Relaxed structures from a DFT study of these cases:
- the etch reaction NiCl2(s) + Htfac(g) → NiCl(tfac)(g) + HCl(g) (tfac = trifluoroacetylacetonate) of bulk NiCl2 (R-3m)
- the reaction Ni* + 2 Cl* + Htfac(g) → Ni vacancy + NiCl(tfac)(g) + HCl(g) (tfac = trifluoroacetylacetonate) at a top Ni atom (originally bonded to 5 Cl) on NiCl2(10-14)
- a top Ni atom (originally bonded to 5 Cl) carrying 1 tfac (the surface has 1 Cl fewer; tfac = trifluoroacetylacetonate) on NiCl2(10-14)
- the reaction Ni* + 2 Cl* → Ni vacancy + NiCl2(g) at a top Ni atom (originally bonded to 5 Cl) on NiCl2(10-14)
- the reaction Ni* + Cl* + Htfac(g) → Ni(tfac)* + HCl(g) (tfac = trifluoroacetylacetonate) at a top Ni atom (originally bonded to 5 Cl) on NiCl2(10-14)
- the reaction Ni(tfac)* + Cl* → Ni vacancy + NiCl(tfac)(g) (tfac = trifluoroacetylacetonate) at a top Ni atom (originally bonded to 5 Cl) on NiCl2(10-14)

They can include metastable forms and reference structures, such as a clean host or a free molecule. Learned potentials proposed many of the starting structures, and made any amorphous part.

A slab (C5Cl47F3H4Ni24O2, net moment 48 μB), relaxed in r2SCAN+rVV10 with the first 18 atoms held:
85
Lattice="12.4831 0 0 -4.6805 11.5724 0 0 0 27.5" pbc="T T F"
Cl 9.55 1.821 6
Cl 6.689 3.749 6
Cl 3.828 5.678 6
Cl 0.968 7.607 6
Cl -1.893 9.536 6
Cl 7.73 11.464 6
Cl 4.924 1.132 6.312
Cl 2.064 3.06 6.312
Cl -0.797 4.989 6.312
Cl 8.825 6.918 6.312
Cl 5.965 8.847 6.312
Cl 3.104 10.775 6.312
Ni 7.295 1.563 6.384
Ni 4.435 3.492 6.384
Ni 1.574 5.42 6.384
Ni -1.287 7.349 6.384
Ni 8.336 9.278 6.384
Ni 5.475 11.207 6.384
Cl 2.515 0.65 8.746
Ni 4.868 1.048 8.715
Cl 7.225 1.458 8.704
Ni 2.006 2.978 8.717
Cl 4.37 3.386 8.703
Ni -0.858 4.905 8.717
Cl 1.509 5.313 8.697
Ni 8.764 6.832 8.729
Cl -1.358 7.243 8.698
Ni 5.905 8.752 8.723
Cl 8.262 9.173 8.699
Cl 0.692 10.289 8.735
Ni 3.044 10.689 8.715
Cl 5.399 11.099 8.703
Cl -0.352 2.576 8.762
Cl 9.271 4.505 8.789
Cl 6.421 6.423 8.78
Cl 3.551 8.36 8.755
Ni 2.473 0.584 11.132
Cl 4.82 0.967 11.105
Cl 1.97 2.911 11.105
Cl -0.872 4.852 11.098
Cl 8.732 6.799 11.118
Cl 1.146 7.868 11.143
Ni 3.508 8.285 11.141
Cl 5.85 8.71 11.104
Cl -1.729 9.807 11.136
Ni 0.629 10.204 11.112
Cl 2.979 10.622 11.114
Cl 0.114 0.186 11.168
Cl 9.729 2.115 11.246
Ni -0.381 2.526 11.151
Ni 9.255 4.474 11.19
Cl 4.026 5.954 11.172
Ni 6.386 6.365 11.185
Cl 6.939 4.028 11.348
Ni 0.079 0.112 13.483
Cl 2.434 0.492 13.546
Ni 3.979 5.834 13.49
Cl 6.3 6.406 13.55
Ni 1.064 7.734 13.456
Ni -1.813 9.681 13.45
Cl 0.535 10.102 13.516
Ni 9.711 2.123 13.562
Cl -0.389 2.473 13.564
Cl 9.345 4.455 13.583
Cl 3.417 8.216 13.551
Cl 4.621 3.662 13.843
Ni 6.965 4.082 13.799
Cl -1.196 7.492 13.837
Cl 1.708 5.568 13.857
Cl 8.423 9.479 13.862
Cl 5.627 11.485 13.876
O 7.724 2.163 14.2
H 2.948 11.185 14.328
C 7.294 1.517 15.244
C 7.521 0.046 15.317
O 6.954 4.423 15.729
H 2.019 11.14 15.849
H 3.758 11.415 15.876
C 6.68 2.134 16.333
C 6.634 3.514 16.529
H 6.329 1.497 17.13
F 5.12 4.876 17.718
C 6.162 4.052 17.89
F 7.146 4.746 18.478
F 5.782 3.082 18.735

A slab (C5Cl47F3H4Ni24O2, net moment 48 μB), relaxed in r2SCAN+rVV10 with the first 18 atoms held:
85
Lattice="12.4831 0 0 -4.6805 11.5724 0 0 0 27.5" pbc="T T F"
Cl 9.55 1.821 6
Cl 6.689 3.749 6
Cl 3.828 5.678 6
Cl 0.968 7.607 6
Cl -1.893 9.536 6
Cl 7.73 11.464 6
Cl 4.924 1.132 6.312
Cl 2.064 3.06 6.312
Cl -0.797 4.989 6.312
Cl 8.825 6.918 6.312
Cl 5.965 8.847 6.312
Cl 3.104 10.775 6.312
Ni 7.295 1.563 6.384
Ni 4.435 3.492 6.384
Ni 1.574 5.42 6.384
Ni -1.287 7.349 6.384
Ni 8.336 9.278 6.384
Ni 5.475 11.207 6.384
Ni 4.867 1.049 8.717
Cl 7.232 1.455 8.704
Ni 2.001 2.976 8.718
Cl 4.366 3.384 8.697
Ni -0.858 4.902 8.73
Cl 1.504 5.315 8.698
Ni 8.765 6.824 8.722
Cl -1.361 7.241 8.7
Cl 3.551 8.361 8.737
Ni 5.905 8.761 8.715
Cl 8.262 9.172 8.702
Cl 0.693 10.294 8.748
Ni 3.047 10.692 8.714
Cl 5.407 11.101 8.704
Cl 2.507 0.648 8.764
Cl -0.351 2.578 8.788
Cl 9.28 4.492 8.783
Cl 6.41 6.434 8.751
Cl 4.831 0.985 11.104
Cl 1.988 2.925 11.099
Cl -0.888 4.868 11.12
Cl 4.004 5.941 11.142
Ni 6.367 6.356 11.141
Cl 8.708 6.779 11.103
Cl 1.127 7.88 11.138
Ni 3.488 8.276 11.112
Cl 5.841 8.691 11.113
Ni 0.652 10.229 11.133
Cl 3.001 10.611 11.105
Cl 0.103 0.192 11.247
Ni 2.479 0.601 11.151
Ni -0.368 2.547 11.193
Cl 6.88 4.028 11.171
Ni 9.244 4.437 11.185
Cl -1.707 9.833 11.169
Cl 9.799 2.101 11.349
Ni 6.837 3.906 13.488
Cl 9.156 4.478 13.549
Ni 3.924 5.807 13.457
Ni 1.044 7.752 13.451
Cl 3.394 8.175 13.516
Ni -1.74 9.757 13.484
Cl 0.613 10.138 13.546
Ni 0.086 0.19 13.566
Cl 2.472 0.545 13.562
Cl -0.283 2.523 13.591
Cl 6.275 6.29 13.553
Cl 7.48 1.732 13.835
Ni 9.821 2.148 13.796
Cl 1.665 5.563 13.836
Cl 4.566 3.64 13.856
Cl -1.202 7.552 13.871
Cl 8.489 9.555 13.873
O 10.586 0.223 14.201
H 5.811 9.244 14.328
C 5.475 11.149 15.244
C 5.705 9.678 15.318
O 9.804 2.485 15.726
H 4.887 9.199 15.853
H 6.625 9.477 15.873
C 9.537 0.194 16.329
C 9.484 1.575 16.525
H 4.505 11.13 17.126
F 7.946 2.917 17.704
C 9.001 2.112 17.883
F 9.972 2.825 18.469
F 8.636 1.141 18.732

A slab (C5Cl47F3H4Ni24O2, net moment 48 μB), relaxed in r2SCAN+rVV10 with the first 18 atoms held:
85
Lattice="12.4831 0 0 -4.6805 11.5724 0 0 0 27.5" pbc="T T F"
Cl 9.55 1.821 6
Cl 6.689 3.749 6
Cl 3.828 5.678 6
Cl 0.968 7.607 6
Cl -1.893 9.536 6
Cl 7.73 11.464 6
Cl 4.924 1.132 6.312
Cl 2.064 3.06 6.312
Cl -0.797 4.989 6.312
Cl 8.825 6.918 6.312
Cl 5.965 8.847 6.312
Cl 3.104 10.775 6.312
Ni 7.295 1.563 6.384
Ni 4.435 3.492 6.384
Ni 1.574 5.42 6.384
Ni -1.287 7.349 6.384
Ni 8.336 9.278 6.384
Ni 5.475 11.207 6.384
Ni 4.865 1.045 8.715
Cl 7.223 1.46 8.704
Ni 1.997 2.969 8.722
Cl 4.365 3.382 8.702
Ni -0.856 4.901 8.729
Cl 1.506 5.31 8.699
Ni 8.769 6.829 8.718
Cl -1.356 7.243 8.697
Cl 3.558 8.362 8.748
Ni 5.908 8.762 8.717
Cl 8.263 9.172 8.697
Cl 0.693 10.288 8.735
Ni 3.047 10.693 8.714
Cl 5.402 11.106 8.703
Cl 2.515 0.642 8.752
Cl -0.359 2.576 8.782
Cl 9.278 4.5 8.787
Cl 6.417 6.426 8.764
Ni 2.463 0.572 11.142
Cl 4.821 0.96 11.114
Cl 1.975 2.904 11.102
Cl -0.877 4.863 11.117
Cl 8.725 6.798 11.099
Cl 1.163 7.857 11.133
Ni 3.515 8.298 11.133
Cl 5.858 8.706 11.105
Cl -1.715 9.796 11.143
Ni 0.641 10.195 11.111
Cl 2.986 10.623 11.103
Cl 0.113 0.173 11.171
Ni -0.395 2.52 11.185
Cl 6.899 4.023 11.249
Ni 9.259 4.472 11.191
Cl 4.034 5.958 11.171
Ni 6.387 6.38 11.152
Cl 9.719 2.158 11.348
Ni 0.022 0.088 13.491
Cl -0.321 2.455 13.549
Ni 3.977 5.898 13.482
Ni 1.076 7.737 13.45
Cl 3.445 8.228 13.545
Ni -1.812 9.671 13.454
Cl 0.587 10.067 13.514
Cl 2.436 0.462 13.554
Ni 6.911 4.009 13.566
Cl 9.21 4.548 13.587
Cl 6.34 6.354 13.564
Ni 9.76 2.2 13.801
Cl -1.183 7.485 13.834
Cl 5.57 11.443 13.845
Cl 4.64 3.733 13.884
Cl 1.726 5.578 13.859
Cl 8.422 9.455 13.861
O 7.697 2.18 14.203
H 5.372 1.133 14.331
C 7.262 1.542 15.25
C 5.815 1.193 15.321
O 10.085 2.321 15.729
H 5.685 0.25 15.849
H 5.279 1.962 15.883
C 8.065 1.216 16.34
C 9.363 1.689 16.534
H 7.606 0.656 17.141
F 11.14 0.688 17.714
C 10.046 1.444 17.89
F 10.429 2.604 18.435
F 9.253 0.816 18.771

A slab (C5Cl47F3H4Ni24O2, net moment 48 μB), relaxed in r2SCAN+rVV10 with the first 18 atoms held:
85
Lattice="12.4831 0 0 -4.6805 11.5724 0 0 0 27.5" pbc="T T F"
Cl 9.55 1.821 6
Cl 6.689 3.749 6
Cl 3.828 5.678 6
Cl 0.968 7.607 6
Cl -1.893 9.536 6
Cl 7.73 11.464 6
Cl 4.924 1.132 6.312
Cl 2.064 3.06 6.312
Cl -0.797 4.989 6.312
Cl 8.825 6.918 6.312
Cl 5.965 8.847 6.312
Cl 3.104 10.775 6.312
Ni 7.295 1.563 6.384
Ni 4.435 3.492 6.384
Ni 1.574 5.42 6.384
Ni -1.287 7.349 6.384
Ni 8.336 9.278 6.384
Ni 5.475 11.207 6.384
Cl 2.515 0.65 8.746
Ni 4.87 1.049 8.713
Cl 7.229 1.46 8.705
Ni 2.007 2.978 8.715
Cl 4.369 3.386 8.703
Ni -0.859 4.905 8.718
Cl 1.506 5.314 8.697
Ni 8.767 6.831 8.729
Cl -1.356 7.246 8.698
Cl 3.554 8.36 8.75
Ni 5.906 8.752 8.721
Cl 8.258 9.173 8.7
Cl 0.695 10.288 8.738
Ni 3.046 10.69 8.713
Cl 5.401 11.099 8.703
Cl -0.349 2.575 8.764
Cl 9.274 4.503 8.788
Cl 6.424 6.421 8.782
Ni 2.474 0.585 11.131
Cl 4.823 0.969 11.103
Cl 1.974 2.913 11.103
Cl -0.871 4.849 11.098
Cl 8.736 6.796 11.117
Cl 1.147 7.866 11.139
Ni 3.508 8.284 11.14
Cl 5.85 8.707 11.102
Cl -1.732 9.809 11.132
Ni 0.629 10.204 11.112
Cl 2.984 10.617 11.112
Cl 0.113 0.192 11.169
Cl 9.726 2.114 11.247
Ni -0.381 2.527 11.151
Ni 9.256 4.472 11.19
Cl 4.022 5.956 11.168
Ni 6.388 6.364 11.186
Cl 6.938 4.029 11.347
Ni -1.811 9.684 13.447
Ni 0.083 0.116 13.486
Cl 2.435 0.495 13.544
Ni 3.978 5.839 13.488
Cl 6.301 6.407 13.548
Ni 1.064 7.738 13.454
Cl 0.537 10.107 13.512
Ni 9.708 2.12 13.565
Cl -0.385 2.475 13.562
Cl 9.34 4.454 13.585
Cl 3.417 8.216 13.55
Cl 4.617 3.668 13.839
Ni 6.963 4.079 13.798
Cl 1.708 5.571 13.847
Cl -1.196 7.493 13.832
Cl 8.426 9.481 13.864
Cl 5.632 11.484 13.883
O 7.726 2.157 14.205
H 2.96 11.179 14.333
C 7.29 1.51 15.246
C 7.521 0.04 15.322
O 6.95 4.417 15.729
H 2.014 11.133 15.844
H 3.752 11.412 15.891
C 6.67 2.128 16.33
C 6.623 3.509 16.526
H 6.311 1.492 17.124
F 5.132 4.902 17.711
C 6.147 4.046 17.887
F 7.143 4.704 18.495
F 5.728 3.078 18.715

A slab (C5Cl47F3H4Ni24O2, net moment 48 μB), relaxed in r2SCAN+rVV10 with the first 18 atoms held:
85
Lattice="12.4831 0 0 -4.6805 11.5724 0 0 0 27.5" pbc="T T F"
Cl 9.55 1.821 6
Cl 6.689 3.749 6
Cl 3.828 5.678 6
Cl 0.968 7.607 6
Cl -1.893 9.536 6
Cl 7.73 11.464 6
Cl 4.924 1.132 6.312
Cl 2.064 3.06 6.312
Cl -0.797 4.989 6.312
Cl 8.825 6.918 6.312
Cl 5.965 8.847 6.312
Cl 3.104 10.775 6.312
Ni 7.295 1.563 6.384
Ni 4.435 3.492 6.384
Ni 1.574 5.42 6.384
Ni -1.287 7.349 6.384
Ni 8.336 9.278 6.384
Ni 5.475 11.207 6.384
Ni 4.867 1.045 8.716
Cl 7.225 1.459 8.705
Ni 1.997 2.969 8.722
Cl 4.365 3.38 8.703
Ni -0.857 4.902 8.73
Cl 1.504 5.31 8.7
Ni 8.77 6.828 8.719
Cl -1.356 7.244 8.699
Cl 3.559 8.362 8.748
Ni 5.908 8.763 8.719
Cl 8.262 9.171 8.699
Cl 0.694 10.289 8.739
Ni 3.047 10.693 8.715
Cl 5.403 11.104 8.704
Cl 2.515 0.642 8.755
Cl -0.361 2.576 8.784
Cl 9.279 4.502 8.785
Cl 6.418 6.427 8.766
Ni 2.463 0.572 11.142
Cl 4.823 0.96 11.117
Cl 1.976 2.904 11.104
Cl -0.882 4.86 11.122
Cl 8.725 6.797 11.102
Cl 1.162 7.859 11.136
Ni 3.516 8.299 11.134
Cl 5.86 8.707 11.109
Cl -1.718 9.797 11.143
Ni 0.641 10.195 11.114
Cl 2.989 10.621 11.106
Cl 0.11 0.177 11.172
Ni -0.398 2.52 11.188
Ni 9.258 4.472 11.195
Cl 4.035 5.962 11.172
Ni 6.388 6.381 11.154
Cl 6.902 4.025 11.252
Cl 9.713 2.158 11.351
Ni 0.019 0.089 13.492
Ni 3.976 5.901 13.487
Ni 1.072 7.736 13.452
Cl 3.443 8.227 13.547
Ni -1.811 9.672 13.455
Cl 0.584 10.069 13.515
Cl 2.433 0.462 13.553
Cl -0.324 2.454 13.551
Ni 6.907 4.01 13.571
Cl 9.207 4.544 13.595
Cl 6.338 6.354 13.568
Ni 9.753 2.198 13.801
Cl -1.187 7.486 13.837
Cl 5.568 11.442 13.841
Cl 4.635 3.736 13.881
Cl 1.726 5.578 13.866
Cl 8.421 9.457 13.862
O 7.685 2.182 14.204
H 5.356 1.138 14.332
C 7.249 1.537 15.247
C 5.8 1.197 15.321
O 10.071 2.314 15.732
H 5.665 0.254 15.85
H 5.27 1.969 15.884
C 8.054 1.197 16.332
C 9.35 1.675 16.531
H 7.597 0.627 17.127
F 11.236 0.943 17.751
C 10.012 1.46 17.903
F 10.132 2.634 18.54
F 9.313 0.634 18.696

A molecule (C5ClF3H4NiO2, net moment 2 μB), relaxed in r2SCAN+rVV10:
16
C5ClF3H4NiO2
Ni 1.249 2.173 0.488
Cl 2.965 3.263 0.912
O 0.73 1.356 -1.119
C 0.138 0.232 -1.162
C -0.112 -0.243 -2.599
F -0.722 -1.435 -2.648
F -0.883 0.64 -3.247
F 1.046 -0.346 -3.26
C -0.298 -0.543 -0.103
C -0.193 -0.128 1.238
C -0.773 -0.966 2.332
O 0.365 0.954 1.609
H -0.789 -1.479 -0.318
H -1.265 -1.859 1.954
H -1.484 -0.367 2.902
H 0.025 -1.251 3.02

A molecule (C5ClF3H4NiO2), relaxed in r2SCAN+rVV10:
16
C5ClF3H4NiO2
Ni -1.694 1.188 1.312
Cl -2.714 1.767 3.012
O -1.4 1.176 -0.449
C -0.482 0.505 -1.017
C -0.47 0.676 -2.536
F -1.638 0.28 -3.057
F -0.288 1.962 -2.858
F 0.504 -0.038 -3.113
C 0.442 -0.311 -0.392
C 0.44 -0.466 0.999
C 1.445 -1.342 1.678
O -0.383 0.099 1.797
H 1.178 -0.831 -0.983
H 0.924 -2.112 2.249
H 2.017 -0.747 2.391
H 2.118 -1.807 0.964

A molecule (C5ClF3H4NiO2), relaxed in r2SCAN+rVV10:
16
C5ClF3H4NiO2
Ni 1.246 -1.936 -0.839
Cl 2.631 -3.466 -0.815
O 1.348 -1.039 0.688
C 0.601 -0.039 0.949
C 0.904 0.538 2.335
F 0.134 1.598 2.613
F 2.182 0.925 2.408
F 0.694 -0.385 3.279
C -0.379 0.528 0.16
C -0.669 0.013 -1.113
C -1.73 0.616 -1.973
O -0.055 -0.988 -1.606
H -0.927 1.38 0.528
H -2.196 1.474 -1.496
H -2.489 -0.137 -2.191
H -1.294 0.918 -2.927
